Relaxed structures from a DFT study of these cases:
- a 2-atom Ta cluster on TiN(111), with a full layer of O in the places of the next N
- a single Ta adatom on TiN(111), with a full layer of O in the places of the next N
- a 3-atom Ta cluster on TiN(111), with a full layer of O in the places of the next N
- a 4-atom Ta cluster on TiN(111), with a full layer of O in the places of the next N
- a 5-atom Ta cluster on TiN(111), with a full layer of O in the places of the next N
- a 6-atom Ta cluster on TiN(111), with a full layer of O in the places of the next N

They can include metastable forms and reference structures, such as a clean host or a free molecule. Learned potentials proposed many of the starting structures, and made any amorphous part.

A slab (N36O24Ta3Ti48), relaxed in r2SCAN+rVV10 with the first 48 atoms held:
111
Lattice="10.3475 0 0 -5.1737 8.9612 0 0 0 27.7" pbc="T T F"
O 1.725 0 2
O 6.898 0 2
O -0.862 1.494 2
O 4.311 1.494 2
O 1.725 2.987 2
O 6.898 2.987 2
O -0.862 4.481 2
O 4.311 4.481 2
O -3.449 5.974 2
O 1.725 5.974 2
O -0.862 7.468 2
O 4.311 7.468 2
Ti 3.449 0 2.95
Ti 8.623 0 2.95
Ti 0.862 1.494 2.95
Ti 6.036 1.494 2.95
Ti -1.725 2.987 2.95
Ti 3.449 2.987 2.95
Ti 0.862 4.481 2.95
Ti 6.036 4.481 2.95
Ti -1.725 5.974 2.95
Ti 3.449 5.974 2.95
Ti -4.312 7.468 2.95
Ti 0.862 7.468 2.95
N 0 0 4.17
N 5.174 0 4.17
N 2.587 1.494 4.17
N 7.761 1.494 4.17
N 0 2.987 4.17
N 5.174 2.987 4.17
N -2.587 4.481 4.17
N 2.587 4.481 4.17
N 0 5.974 4.17
N 5.174 5.974 4.17
N -2.587 7.468 4.17
N 2.587 7.468 4.17
Ti 1.725 0 5.389
Ti 6.898 0 5.389
Ti -0.862 1.494 5.389
Ti 4.311 1.494 5.389
Ti 1.725 2.987 5.389
Ti 6.898 2.987 5.389
Ti -0.862 4.481 5.389
Ti 4.311 4.481 5.389
Ti -3.449 5.974 5.389
Ti 1.725 5.974 5.389
Ti -0.862 7.468 5.389
Ti 4.311 7.468 5.389
N 0.865 1.496 6.61
N 6.032 1.485 6.619
N 3.445 2.992 6.626
N 8.622 2.986 6.611
N 0.866 4.484 6.618
N 6.032 4.479 6.61
N -1.719 5.98 6.61
N 3.444 5.972 6.618
N -4.311 7.467 6.611
N 0.861 7.47 6.619
N -1.716 8.96 6.619
N 3.44 8.958 6.61
Ti 10.335 0.005 7.814
Ti 2.596 1.482 7.82
Ti 7.763 1.491 7.834
Ti 0.015 2.993 7.822
Ti 5.176 2.972 7.82
Ti -2.588 4.493 7.815
Ti 0.009 5.975 7.839
Ti 5.159 5.963 7.822
Ti -2.589 7.463 7.833
Ti 2.579 7.46 7.84
Ti 2.581 4.488 7.855
Ti 0.009 8.942 7.858
N -0.837 1.486 9.021
N -0.877 4.475 9.004
N 6.89 5.948 9.021
N 1.719 5.982 9.047
N 4.322 7.476 9.004
N 1.746 0.031 9.052
N 4.311 1.492 9.09
N 1.72 2.975 9.074
N 6.858 2.983 9.051
N 4.322 4.478 9.074
N -0.852 7.477 9.091
N 1.71 8.955 9.09
Ti 8.582 2.918 10.147
Ti -4.233 7.467 10.147
Ti 8.63 0.03 10.189
Ti 0.81 4.51 10.227
Ti -1.757 5.982 10.189
Ti 3.448 6.033 10.228
Ti 0.836 1.492 10.294
Ti 3.438 3.004 10.296
Ti 6.05 4.5 10.293
Ti 0.88 7.436 10.343
Ti 3.458 0.005 10.373
Ti 6.028 1.49 10.369
O 2.579 1.494 11.246
O 7.749 1.494 11.244
O 5.176 2.993 11.246
O -2.583 7.477 11.244
O 5.17 0.005 11.285
O -0.082 2.944 11.443
O 7.763 4.467 11.404
O 5.251 6.023 11.444
O -5.165 8.951 11.404
O 2.593 4.467 11.465
Ta -0.808 4.526 12.323
Ta 4.245 7.441 12.323
Ta 1.808 5.829 12.637
O 0.278 5.306 13.676
O 3.025 6.891 13.677

A slab (N36O24Ta3Ti48, net moment 1.8 μB), relaxed in RPBE with the first 48 atoms held:
111
Lattice="10.3475 0 0 -5.1737 8.9612 0 0 0 27.7" pbc="T T F"
O 1.725 0 2
O 6.898 0 2
O -0.862 1.494 2
O 4.311 1.494 2
O 1.725 2.987 2
O 6.898 2.987 2
O -0.862 4.481 2
O 4.311 4.481 2
O -3.449 5.974 2
O 1.725 5.974 2
O -0.862 7.468 2
O 4.311 7.468 2
Ti 3.449 0 2.95
Ti 8.623 0 2.95
Ti 0.862 1.494 2.95
Ti 6.036 1.494 2.95
Ti -1.725 2.987 2.95
Ti 3.449 2.987 2.95
Ti 0.862 4.481 2.95
Ti 6.036 4.481 2.95
Ti -1.725 5.974 2.95
Ti 3.449 5.974 2.95
Ti -4.312 7.468 2.95
Ti 0.862 7.468 2.95
N 0 0 4.17
N 5.174 0 4.17
N 2.587 1.494 4.17
N 7.761 1.494 4.17
N 0 2.987 4.17
N 5.174 2.987 4.17
N -2.587 4.481 4.17
N 2.587 4.481 4.17
N 0 5.974 4.17
N 5.174 5.974 4.17
N -2.587 7.468 4.17
N 2.587 7.468 4.17
Ti 1.725 0 5.389
Ti 6.898 0 5.389
Ti -0.862 1.494 5.389
Ti 4.311 1.494 5.389
Ti 1.725 2.987 5.389
Ti 6.898 2.987 5.389
Ti -0.862 4.481 5.389
Ti 4.311 4.481 5.389
Ti -3.449 5.974 5.389
Ti 1.725 5.974 5.389
Ti -0.862 7.468 5.389
Ti 4.311 7.468 5.389
N 3.453 0.003 6.643
N 0.864 1.494 6.645
N 6.041 1.494 6.644
N -1.726 2.989 6.645
N 3.453 2.985 6.644
N 0.86 4.476 6.644
N 6.036 4.485 6.643
N -1.729 5.976 6.643
N 3.445 5.972 6.644
N -4.314 7.472 6.644
N 0.862 7.463 6.643
N 3.448 8.96 6.645
Ti -0.007 0.012 7.891
Ti 2.589 1.494 7.897
Ti 7.775 1.494 7.891
Ti -0.007 2.975 7.89
Ti 5.184 2.989 7.879
Ti -2.588 4.482 7.897
Ti 2.583 4.471 7.879
Ti -0.007 5.966 7.879
Ti 5.167 5.983 7.879
Ti -2.591 7.478 7.879
Ti 2.586 7.466 7.897
Ti 0.011 8.96 7.879
N -0.862 1.494 9.147
N 4.302 1.494 9.133
N 1.732 2.991 9.131
N 6.892 2.992 9.131
N -0.863 4.489 9.131
N 4.311 4.481 9.142
N -3.445 5.966 9.133
N 1.729 5.983 9.133
N -0.862 7.468 9.142
N 4.311 7.46 9.131
N -3.442 8.958 9.131
N 1.718 8.957 9.131
Ti 0.9 1.494 10.304
Ti 5.977 1.494 10.326
Ti -1.744 3.02 10.304
Ti 0.892 4.532 10.326
Ti -4.282 7.417 10.326
Ti 3.43 8.928 10.304
Ti 3.446 2.992 10.405
Ti 6.034 4.475 10.405
Ti -1.719 5.973 10.405
Ti 3.455 5.976 10.405
Ti 0.86 7.474 10.405
Ti -1.729 8.957 10.405
O 5.175 0 11.386
O 2.593 1.494 11.389
O 5.175 2.987 11.386
O -2.59 4.486 11.389
O 2.586 4.48 11.386
O -0.001 5.973 11.386
O 5.173 5.976 11.386
O -2.588 7.469 11.386
O 2.584 7.462 11.389
O 7.723 1.494 11.514
O 0.019 3.02 11.514
O -5.155 8.929 11.514
Ta -0.132 0.229 13.467
Ta 8.024 1.494 13.466
Ta -0.132 2.759 13.466

A slab (N36O24Ta3Ti48, net moment 1.5 μB), relaxed in PBEsol with the first 48 atoms held:
111
Lattice="10.3475 0 0 -5.1737 8.9612 0 0 0 27.7" pbc="T T F"
O 1.725 0 2
O 6.898 0 2
O -0.862 1.494 2
O 4.311 1.494 2
O 1.725 2.987 2
O 6.898 2.987 2
O -0.862 4.481 2
O 4.311 4.481 2
O -3.449 5.974 2
O 1.725 5.974 2
O -0.862 7.468 2
O 4.311 7.468 2
Ti 3.449 0 2.95
Ti 8.623 0 2.95
Ti 0.862 1.494 2.95
Ti 6.036 1.494 2.95
Ti -1.725 2.987 2.95
Ti 3.449 2.987 2.95
Ti 0.862 4.481 2.95
Ti 6.036 4.481 2.95
Ti -1.725 5.974 2.95
Ti 3.449 5.974 2.95
Ti -4.312 7.468 2.95
Ti 0.862 7.468 2.95
N 0 0 4.17
N 5.174 0 4.17
N 2.587 1.494 4.17
N 7.761 1.494 4.17
N 0 2.987 4.17
N 5.174 2.987 4.17
N -2.587 4.481 4.17
N 2.587 4.481 4.17
N 0 5.974 4.17
N 5.174 5.974 4.17
N -2.587 7.468 4.17
N 2.587 7.468 4.17
Ti 1.725 0 5.389
Ti 6.898 0 5.389
Ti -0.862 1.494 5.389
Ti 4.311 1.494 5.389
Ti 1.725 2.987 5.389
Ti 6.898 2.987 5.389
Ti -0.862 4.481 5.389
Ti 4.311 4.481 5.389
Ti -3.449 5.974 5.389
Ti 1.725 5.974 5.389
Ti -0.862 7.468 5.389
Ti 4.311 7.468 5.389
N 3.451 0.003 6.596
N 8.623 0 6.601
N 0.862 1.494 6.601
N 6.042 1.494 6.598
N -1.724 2.987 6.601
N 3.451 2.984 6.596
N 0.859 4.475 6.598
N 6.038 4.484 6.596
N -1.728 5.974 6.596
N 3.446 5.974 6.596
N -4.315 7.473 6.598
N 0.864 7.465 6.596
Ti -0.006 0.011 7.819
Ti 2.587 1.494 7.818
Ti 7.773 1.494 7.819
Ti -0.006 2.977 7.819
Ti 5.18 2.989 7.799
Ti -2.587 4.481 7.818
Ti 2.585 4.474 7.799
Ti -0.005 5.969 7.799
Ti 5.169 5.979 7.799
Ti -2.589 7.474 7.799
Ti 2.587 7.468 7.818
Ti 0.007 8.96 7.799
N 4.296 1.494 9.02
N 1.731 2.989 9.023
N 6.893 2.992 9.023
N -0.864 4.488 9.023
N 4.311 4.481 9.031
N -3.441 5.961 9.02
N 1.732 5.988 9.02
N -0.862 7.468 9.031
N 4.31 7.461 9.023
N -3.442 8.959 9.023
N 1.719 8.956 9.023
N -0.862 1.494 9.052
Ti 0.905 1.494 10.19
Ti 5.963 1.494 10.183
Ti -1.746 3.024 10.188
Ti 0.899 4.544 10.183
Ti -4.275 7.405 10.183
Ti 3.428 8.924 10.189
Ti 3.443 2.994 10.263
Ti 6.034 4.472 10.263
Ti -1.716 5.972 10.263
Ti 3.458 5.977 10.263
Ti 0.86 7.477 10.263
Ti -1.731 8.955 10.263
O 5.172 0.001 11.213
O 2.599 1.494 11.226
O 5.172 2.986 11.213
O -2.593 4.49 11.226
O 2.587 4.483 11.213
O 0.002 5.976 11.213
O 5.175 5.973 11.213
O -2.586 7.465 11.213
O 2.581 7.458 11.226
O 7.685 1.494 11.305
O 0.037 3.053 11.305
O -5.136 8.895 11.306
Ta -0.138 0.241 13.21
Ta 8.037 1.494 13.21
Ta -0.139 2.748 13.21

A slab (N36O24Ta3Ti48, net moment 1.6 μB), relaxed in RPBE with the first 48 atoms held:
111
Lattice="10.3475 0 0 -5.1737 8.9612 0 0 0 27.7" pbc="T T F"
O 1.725 0 2
O 6.898 0 2
O -0.862 1.494 2
O 4.311 1.494 2
O 1.725 2.987 2
O 6.898 2.987 2
O -0.862 4.481 2
O 4.311 4.481 2
O -3.449 5.974 2
O 1.725 5.974 2
O -0.862 7.468 2
O 4.311 7.468 2
Ti 3.449 0 2.95
Ti 8.623 0 2.95
Ti 0.862 1.494 2.95
Ti 6.036 1.494 2.95
Ti -1.725 2.987 2.95
Ti 3.449 2.987 2.95
Ti 0.862 4.481 2.95
Ti 6.036 4.481 2.95
Ti -1.725 5.974 2.95
Ti 3.449 5.974 2.95
Ti -4.312 7.468 2.95
Ti 0.862 7.468 2.95
N 0 0 4.17
N 5.174 0 4.17
N 2.587 1.494 4.17
N 7.761 1.494 4.17
N 0 2.987 4.17
N 5.174 2.987 4.17
N -2.587 4.481 4.17
N 2.587 4.481 4.17
N 0 5.974 4.17
N 5.174 5.974 4.17
N -2.587 7.468 4.17
N 2.587 7.468 4.17
Ti 1.725 0 5.389
Ti 6.898 0 5.389
Ti -0.862 1.494 5.389
Ti 4.311 1.494 5.389
Ti 1.725 2.987 5.389
Ti 6.898 2.987 5.389
Ti -0.862 4.481 5.389
Ti 4.311 4.481 5.389
Ti -3.449 5.974 5.389
Ti 1.725 5.974 5.389
Ti -0.862 7.468 5.389
Ti 4.311 7.468 5.389
N 3.449 0.005 6.641
N 0.857 1.491 6.646
N 6.038 1.494 6.644
N 3.448 2.991 6.642
N 8.623 2.98 6.65
N 0.86 4.481 6.645
N 6.04 4.481 6.643
N -1.725 5.981 6.65
N 3.448 5.971 6.642
N -4.309 7.468 6.644
N 0.857 7.47 6.646
N 3.448 8.956 6.641
Ti 5.163 0.005 7.905
Ti 2.578 1.503 7.873
Ti 7.763 1.478 7.896
Ti 0.002 2.99 7.88
Ti 5.17 2.991 7.877
Ti -2.581 4.481 7.87
Ti 2.577 4.481 7.891
Ti 0.002 5.972 7.88
Ti 5.17 5.97 7.877
Ti -2.584 7.484 7.896
Ti 2.578 7.458 7.873
Ti 5.163 8.957 7.904
N 6.904 0.014 9.129
N 4.314 1.498 9.133
N 9.464 1.484 9.131
N 1.718 2.996 9.134
N 6.905 2.986 9.139
N -0.87 4.481 9.142
N 4.333 4.481 9.119
N -3.442 5.975 9.139
N 1.718 5.965 9.134
N -0.884 7.478 9.131
N 4.314 7.463 9.133
N -3.444 8.947 9.129
Ti 0.835 1.434 10.275
Ti 3.506 2.971 10.291
Ti 0.833 4.481 10.324
Ti 3.505 5.99 10.291
Ti 0.834 7.528 10.275
Ti 3.431 0.031 10.406
Ti 6.044 1.488 10.425
Ti 8.616 2.968 10.384
Ti 6.063 4.481 10.416
Ti -1.732 5.993 10.384
Ti -4.303 7.474 10.425
Ti 3.431 8.931 10.406
O 5.167 0.016 11.377
O 7.744 1.47 11.38
O 5.203 2.986 11.363
O -2.582 4.481 11.366
O 5.203 5.976 11.363
O -2.604 7.491 11.38
O 5.166 8.945 11.377
O 2.56 1.56 11.549
O 2.56 7.402 11.549
O -0.084 2.889 11.566
O -0.085 6.073 11.566
O 2.867 4.481 11.699
Ta 1.558 3.155 12.651
Ta 1.558 5.807 12.651
Ta 1.125 4.481 14.841

A slab (N36O24Ta3Ti48, net moment 1.6 μB), relaxed in PBEsol with the first 48 atoms held:
111
Lattice="10.3475 0 0 -5.1737 8.9612 0 0 0 27.7" pbc="T T F"
O 1.725 0 2
O 6.898 0 2
O -0.862 1.494 2
O 4.311 1.494 2
O 1.725 2.987 2
O 6.898 2.987 2
O -0.862 4.481 2
O 4.311 4.481 2
O -3.449 5.974 2
O 1.725 5.974 2
O -0.862 7.468 2
O 4.311 7.468 2
Ti 3.449 0 2.95
Ti 8.623 0 2.95
Ti 0.862 1.494 2.95
Ti 6.036 1.494 2.95
Ti -1.725 2.987 2.95
Ti 3.449 2.987 2.95
Ti 0.862 4.481 2.95
Ti 6.036 4.481 2.95
Ti -1.725 5.974 2.95
Ti 3.449 5.974 2.95
Ti -4.312 7.468 2.95
Ti 0.862 7.468 2.95
N 0 0 4.17
N 5.174 0 4.17
N 2.587 1.494 4.17
N 7.761 1.494 4.17
N 0 2.987 4.17
N 5.174 2.987 4.17
N -2.587 4.481 4.17
N 2.587 4.481 4.17
N 0 5.974 4.17
N 5.174 5.974 4.17
N -2.587 7.468 4.17
N 2.587 7.468 4.17
Ti 1.725 0 5.389
Ti 6.898 0 5.389
Ti -0.862 1.494 5.389
Ti 4.311 1.494 5.389
Ti 1.725 2.987 5.389
Ti 6.898 2.987 5.389
Ti -0.862 4.481 5.389
Ti 4.311 4.481 5.389
Ti -3.449 5.974 5.389
Ti 1.725 5.974 5.389
Ti -0.862 7.468 5.389
Ti 4.311 7.468 5.389
N 3.45 0.004 6.596
N 0.857 1.492 6.601
N 6.039 1.492 6.597
N 3.448 2.99 6.596
N 8.623 2.98 6.603
N 0.861 4.481 6.602
N 6.038 4.481 6.597
N -1.725 5.981 6.603
N 3.448 5.971 6.596
N -4.308 7.47 6.597
N 0.857 7.469 6.601
N 3.45 8.958 6.596
Ti 5.167 0.004 7.829
Ti 2.58 1.5 7.797
Ti 7.764 1.481 7.818
Ti -0.001 2.989 7.803
Ti 5.172 2.987 7.797
Ti -2.584 4.481 7.793
Ti 2.581 4.481 7.813
Ti -0.001 5.972 7.803
Ti 5.172 5.974 7.797
Ti -2.584 7.48 7.818
Ti 2.58 7.461 7.797
Ti 5.167 8.957 7.829
N 6.905 0.015 9.022
N 4.315 1.496 9.026
N 9.463 1.483 9.024
N 1.721 2.993 9.023
N 6.905 2.986 9.03
N -0.877 4.481 9.031
N 4.337 4.481 9.008
N -3.443 5.976 9.03
N 1.721 5.969 9.023
N -0.884 7.479 9.024
N 4.315 7.465 9.026
N -3.442 8.946 9.022
Ti 0.829 1.429 10.148
Ti 0.829 7.533 10.149
Ti 3.515 2.973 10.157
Ti 0.833 4.481 10.177
Ti 3.514 5.989 10.157
Ti 3.428 0.033 10.269
Ti 6.045 1.488 10.281
Ti 8.616 2.969 10.254
Ti 6.063 4.481 10.27
Ti -1.732 5.993 10.254
Ti -4.303 7.474 10.281
Ti 3.428 8.928 10.269
O 5.168 0.014 11.21
O 7.746 1.475 11.21
O 5.199 2.987 11.195
O -2.583 4.481 11.197
O 5.199 5.975 11.195
O -2.602 7.487 11.21
O 5.168 8.948 11.21
O 2.565 1.549 11.38
O -0.085 2.897 11.387
O -0.085 6.065 11.387
O 2.565 7.412 11.38
O 2.855 4.481 11.476
Ta 1.578 3.154 12.407
Ta 1.578 5.808 12.407
Ta 1.179 4.481 14.558

A slab (N36O24Ta4Ti48), relaxed in r2SCAN+rVV10 with the first 48 atoms held:
112
Lattice="10.3475 0 0 -5.1737 8.9612 0 0 0 27.7" pbc="T T F"
O 1.725 0 2
O 6.898 0 2
O -0.862 1.494 2
O 4.311 1.494 2
O 1.725 2.987 2
O 6.898 2.987 2
O -0.862 4.481 2
O 4.311 4.481 2
O -3.449 5.974 2
O 1.725 5.974 2
O -0.862 7.468 2
O 4.311 7.468 2
Ti 3.449 0 2.95
Ti 8.623 0 2.95
Ti 0.862 1.494 2.95
Ti 6.036 1.494 2.95
Ti -1.725 2.987 2.95
Ti 3.449 2.987 2.95
Ti 0.862 4.481 2.95
Ti 6.036 4.481 2.95
Ti -1.725 5.974 2.95
Ti 3.449 5.974 2.95
Ti -4.312 7.468 2.95
Ti 0.862 7.468 2.95
N 0 0 4.17
N 5.174 0 4.17
N 2.587 1.494 4.17
N 7.761 1.494 4.17
N 0 2.987 4.17
N 5.174 2.987 4.17
N -2.587 4.481 4.17
N 2.587 4.481 4.17
N 0 5.974 4.17
N 5.174 5.974 4.17
N -2.587 7.468 4.17
N 2.587 7.468 4.17
Ti 1.725 0 5.389
Ti 6.898 0 5.389
Ti -0.862 1.494 5.389
Ti 4.311 1.494 5.389
Ti 1.725 2.987 5.389
Ti 6.898 2.987 5.389
Ti -0.862 4.481 5.389
Ti 4.311 4.481 5.389
Ti -3.449 5.974 5.389
Ti 1.725 5.974 5.389
Ti -0.862 7.468 5.389
Ti 4.311 7.468 5.389
N 8.614 0.015 6.598
N 0.862 1.493 6.6
N 6.031 1.493 6.624
N 3.449 2.993 6.61
N 8.614 2.985 6.608
N 0.867 4.484 6.61
N 6.044 4.477 6.616
N -1.722 5.969 6.624
N 3.451 5.978 6.617
N -4.295 7.468 6.598
N 0.855 7.473 6.616
N -1.723 8.953 6.608
Ti 2.619 1.491 7.805
Ti -0.018 3.014 7.805
Ti 5.158 3.009 7.81
Ti 2.587 4.482 7.831
Ti 7.764 4.457 7.848
Ti 0.026 5.972 7.81
Ti 5.209 5.98 7.811
Ti 2.574 7.501 7.811
Ti 5.153 8.925 7.785
Ti -0.022 8.952 7.848
Ti 7.751 1.516 7.868
Ti -2.562 7.471 7.868
N 9.439 1.497 9.031
N 1.731 2.998 8.982
N 4.329 7.498 9.04
N -3.423 8.923 9.031
N 4.297 1.494 9.072
N 6.919 3.002 9.097
N -0.855 4.468 9.072
N 4.34 4.474 9.066
N 1.705 5.996 9.066
N 6.89 5.957 9.067
N -0.86 7.494 9.097
N 1.714 8.946 9.067
Ti 0.843 1.46 9.951
Ti 6.056 1.476 10.219
Ti -1.75 5.982 10.219
Ti 3.504 6.07 10.177
Ti 8.628 0.009 10.315
Ti 3.382 2.953 10.27
Ti 0.867 4.405 10.271
Ti 6.067 4.482 10.313
Ti -4.306 7.477 10.315
Ti 0.848 7.495 10.313
Ti 3.378 0.038 10.45
Ti -1.656 2.945 10.451
O 7.706 1.434 11.225
O 2.68 4.641 11.238
O 5.181 5.983 11.24
O -2.611 7.391 11.225
O 2.591 7.478 11.24
O 0.024 0.041 11.303
O 5.134 0.133 11.433
O 5.194 2.964 11.432
O -2.453 4.513 11.432
O -0.03 5.98 11.432
Ta 1.02 1.767 12.493
O 2.603 0.516 12.637
Ta 3.945 1.841 12.588
O -0.855 2.513 12.637
Ta -0.378 4.338 12.589
Ta 2.288 3.963 12.989

A slab (N36O24Ta4Ti48), relaxed in r2SCAN+rVV10 with the first 48 atoms held:
112
Lattice="10.3475 0 0 -5.1737 8.9612 0 0 0 27.7" pbc="T T F"
O 1.725 0 2
O 6.898 0 2
O -0.862 1.494 2
O 4.311 1.494 2
O 1.725 2.987 2
O 6.898 2.987 2
O -0.862 4.481 2
O 4.311 4.481 2
O -3.449 5.974 2
O 1.725 5.974 2
O -0.862 7.468 2
O 4.311 7.468 2
Ti 3.449 0 2.95
Ti 8.623 0 2.95
Ti 0.862 1.494 2.95
Ti 6.036 1.494 2.95
Ti -1.725 2.987 2.95
Ti 3.449 2.987 2.95
Ti 0.862 4.481 2.95
Ti 6.036 4.481 2.95
Ti -1.725 5.974 2.95
Ti 3.449 5.974 2.95
Ti -4.312 7.468 2.95
Ti 0.862 7.468 2.95
N 0 0 4.17
N 5.174 0 4.17
N 2.587 1.494 4.17
N 7.761 1.494 4.17
N 0 2.987 4.17
N 5.174 2.987 4.17
N -2.587 4.481 4.17
N 2.587 4.481 4.17
N 0 5.974 4.17
N 5.174 5.974 4.17
N -2.587 7.468 4.17
N 2.587 7.468 4.17
Ti 1.725 0 5.389
Ti 6.898 0 5.389
Ti -0.862 1.494 5.389
Ti 4.311 1.494 5.389
Ti 1.725 2.987 5.389
Ti 6.898 2.987 5.389
Ti -0.862 4.481 5.389
Ti 4.311 4.481 5.389
Ti -3.449 5.974 5.389
Ti 1.725 5.974 5.389
Ti -0.862 7.468 5.389
Ti 4.311 7.468 5.389
N 0.863 1.487 6.609
N 6.037 1.492 6.61
N 3.449 2.989 6.614
N 8.619 2.985 6.621
N 0.856 4.478 6.616
N 6.038 4.483 6.617
N -1.735 5.975 6.614
N 3.447 5.978 6.616
N 0.857 7.464 6.613
N 6.035 7.468 6.617
N -1.727 8.96 6.615
N 3.455 8.952 6.615
Ti 2.585 1.495 7.835
Ti 7.764 1.471 7.834
Ti 0.006 2.967 7.834
Ti 5.189 2.986 7.818
Ti -2.582 4.481 7.829
Ti 2.579 4.49 7.816
Ti -0.017 5.965 7.815
Ti 5.168 5.975 7.847
Ti -2.593 7.47 7.83
Ti 2.563 7.461 7.842
Ti -5.159 8.955 7.845
Ti 0 8.956 7.838
N 6.887 0.031 9.033
N 4.326 1.482 9.036
N 4.298 4.462 9.026
N 6.901 5.96 9.011
N -0.832 7.467 9.024
N 4.323 7.47 9.037
N -0.863 1.522 9.057
N 1.687 2.978 9.059
N 6.883 2.978 9.081
N -0.849 4.479 9.074
N 1.758 5.96 9.079
N -3.475 8.948 9.083
Ti 3.424 0.022 10.199
Ti 8.589 0.068 10.176
Ti 3.402 2.915 10.17
Ti -1.738 6.018 10.214
Ti 0.946 7.49 10.191
Ti 6.006 1.44 10.311
Ti 0.847 1.495 10.328
Ti 8.605 2.99 10.299
Ti 0.859 4.471 10.282
Ti 5.991 4.505 10.253
Ti 3.55 5.958 10.307
Ti 6.036 7.388 10.306
O 2.563 1.486 11.248
O 7.739 1.498 11.25
O -0.015 2.994 11.255
O 10.273 0.048 11.441
O 5.067 2.932 11.424
O 2.616 4.42 11.416
O -2.578 4.473 11.392
O 0.045 6.026 11.441
O 2.618 7.526 11.446
O -0.047 8.902 11.446
Ta -1.047 7.365 12.343
Ta 4.347 4.478 12.441
Ta 4.362 7.456 12.407
Ta 6.89 5.838 12.536
O 5.04 5.998 13.572
O -2.115 6.59 13.738

A slab (N36O24Ta4Ti48, net moment 0.5 μB), relaxed in r2SCAN+rVV10 with the first 48 atoms held:
112
Lattice="10.3475 0 0 -5.1737 8.9612 0 0 0 27.7" pbc="T T F"
O 1.725 0 2
O 6.898 0 2
O -0.862 1.494 2
O 4.311 1.494 2
O 1.725 2.987 2
O 6.898 2.987 2
O -0.862 4.481 2
O 4.311 4.481 2
O -3.449 5.974 2
O 1.725 5.974 2
O -0.862 7.468 2
O 4.311 7.468 2
Ti 3.449 0 2.95
Ti 8.623 0 2.95
Ti 0.862 1.494 2.95
Ti 6.036 1.494 2.95
Ti -1.725 2.987 2.95
Ti 3.449 2.987 2.95
Ti 0.862 4.481 2.95
Ti 6.036 4.481 2.95
Ti -1.725 5.974 2.95
Ti 3.449 5.974 2.95
Ti -4.312 7.468 2.95
Ti 0.862 7.468 2.95
N 0 0 4.17
N 5.174 0 4.17
N 2.587 1.494 4.17
N 7.761 1.494 4.17
N 0 2.987 4.17
N 5.174 2.987 4.17
N -2.587 4.481 4.17
N 2.587 4.481 4.17
N 0 5.974 4.17
N 5.174 5.974 4.17
N -2.587 7.468 4.17
N 2.587 7.468 4.17
Ti 1.725 0 5.389
Ti 6.898 0 5.389
Ti -0.862 1.494 5.389
Ti 4.311 1.494 5.389
Ti 1.725 2.987 5.389
Ti 6.898 2.987 5.389
Ti -0.862 4.481 5.389
Ti 4.311 4.481 5.389
Ti -3.449 5.974 5.389
Ti 1.725 5.974 5.389
Ti -0.862 7.468 5.389
Ti 4.311 7.468 5.389
N 3.454 0 6.612
N 0.857 1.49 6.616
N 6.04 1.492 6.612
N 3.443 2.986 6.607
N 8.62 2.982 6.617
N 0.856 4.479 6.614
N 6.036 4.486 6.607
N -1.722 5.969 6.607
N 3.443 5.982 6.612
N 0.869 7.468 6.616
N 6.032 7.469 6.617
N 3.45 8.959 6.624
Ti 0.005 0 7.84
Ti 5.184 0.001 7.829
Ti 2.568 1.481 7.84
Ti 7.752 1.482 7.849
Ti -0.005 2.981 7.839
Ti 5.169 2.988 7.806
Ti 2.583 4.478 7.811
Ti 7.754 4.478 7.819
Ti -2.588 7.464 7.814
Ti -0.003 5.984 7.856
Ti 5.155 5.97 7.856
Ti 2.591 7.478 7.874
N 4.336 1.493 9.029
N -0.871 4.456 9.036
N 4.332 4.52 9.036
N 6.892 5.965 9.046
N -0.851 7.455 9.043
N 9.485 1.49 9.095
N 1.718 2.982 9.053
N 6.904 2.986 9.072
N 1.728 5.995 9.068
N 4.287 7.465 9.082
N -3.464 8.96 9.077
N 1.71 8.96 9.097
Ti 3.548 3.048 10.108
Ti -1.693 8.903 10.142
Ti 0.842 4.526 10.21
Ti -1.695 5.908 10.214
Ti 5.983 7.428 10.221
Ti 0.861 1.527 10.304
Ti 6.058 1.5 10.313
Ti -1.713 2.985 10.315
Ti 6.044 4.477 10.322
Ti 3.424 5.97 10.324
Ti 0.854 7.467 10.329
Ti 3.401 8.95 10.292
O 7.751 1.499 11.282
O 2.822 1.577 11.276
O 5.166 2.998 11.261
O 7.744 4.494 11.26
O -0.026 5.973 11.265
O 5.173 5.955 11.266
O -2.585 7.357 11.27
O 2.568 7.46 11.292
O 2.552 4.387 11.439
O 5.028 0.112 11.479
O -0.101 3.07 11.486
O 5.161 8.942 11.476
Ta 1.623 2.825 12.44
Ta 3.553 0.804 13.002
Ta -2.697 7.564 13.205
Ta 0.764 0.427 13.258
